Relaxed structures: In2Te

One point defect at a time was put into In2Te: In-on-Te antisite; In interstitial. The perfect cell has 54 atoms. Its lattice was held, and the atoms relaxed.

A neutral In-on-Te antisite in In2Te (P-3m1), 54-atom cell, relaxed in r2SCAN:
{"group": "R-3m", "cell": {"a": 13.342, "c": 32.893}, "sites": [["In", "3a", 0, 0, 0], ["In", "18h", 0.0963, 0.5482, 0.4417], ["In", "18h", 0.1047, 0.5524, 0.2775], ["In", "18h", 0.105, 0.21, 0.9488], ["In", "18h", 0.1071, 0.2141, 0.1143], ["In", "18h", 0.1088, 0.2176, 0.2793], ["In", "18h", 0.1097, 0.5548, 0.112], ["Te", "3b", 0, 0, 0.5], ["Te", "6c", 0, 0, 0.1712], ["Te", "6c", 0, 0, 0.3354], ["Te", "18f", 0, 0.3357, 0], ["Te", "18g", 0, 0.3354, 0.5]]}

A neutral In-on-Te antisite in In2Te (P-3m1), 54-atom cell, relaxed in PBEsol:
{"group": "R-3m", "cell": {"a": 12.951, "c": 33.134}, "sites": [["In", "3a", 0, 0, 0], ["In", "18h", 0.0978, 0.5489, 0.442], ["In", "18h", 0.1039, 0.552, 0.2771], ["In", "18h", 0.1055, 0.2111, 0.9481], ["In", "18h", 0.1067, 0.2133, 0.1141], ["In", "18h", 0.1086, 0.2173, 0.2794], ["In", "18h", 0.1098, 0.5549, 0.1117], ["Te", "3b", 0, 0, 0.5], ["Te", "6c", 0, 0, 0.1731], ["Te", "6c", 0, 0, 0.3363], ["Te", "18f", 0, 0.3352, 0], ["Te", "18g", 0, 0.3351, 0.5]]}

A neutral In interstitial in In2Te (P-3m1), 54-atom cell, relaxed in r2SCAN:
{"group": "R-3m", "cell": {"a": 13.342, "c": 32.893}, "sites": [["In", "3b", 0, 0, 0.5], ["In", "18h", 0.0803, 0.5401, 0.195], ["In", "18h", 0.1059, 0.2118, 0.1976], ["In", "18h", 0.1084, 0.5542, 0.3593], ["In", "18h", 0.1096, 0.2192, 0.029], ["In", "18h", 0.1096, 0.5548, 0.0276], ["In", "18h", 0.1101, 0.5551, 0.5285], ["Te", "6c", 0, 0, 0.0841], ["Te", "6c", 0, 0, 0.2533], ["Te", "6c", 0, 0, 0.4074], ["Te", "36i", 0.001, 0.3313, 0.7493]]}

A neutral In interstitial in In2Te (P-3m1), 54-atom cell, relaxed in PBEsol:
{"group": "R-3m", "cell": {"a": 12.951, "c": 33.134}, "sites": [["In", "3b", 0, 0, 0.5], ["In", "18h", 0.0786, 0.5393, 0.195], ["In", "18h", 0.1053, 0.2106, 0.1979], ["In", "18h", 0.1078, 0.5539, 0.3584], ["In", "18h", 0.1087, 0.5543, 0.0281], ["In", "18h", 0.1091, 0.2183, 0.0292], ["In", "18h", 0.11, 0.555, 0.528], ["Te", "6c", 0, 0, 0.0849], ["Te", "6c", 0, 0, 0.2548], ["Te", "6c", 0, 0, 0.4089], ["Te", "36i", 0.0018, 0.3307, 0.749]]}
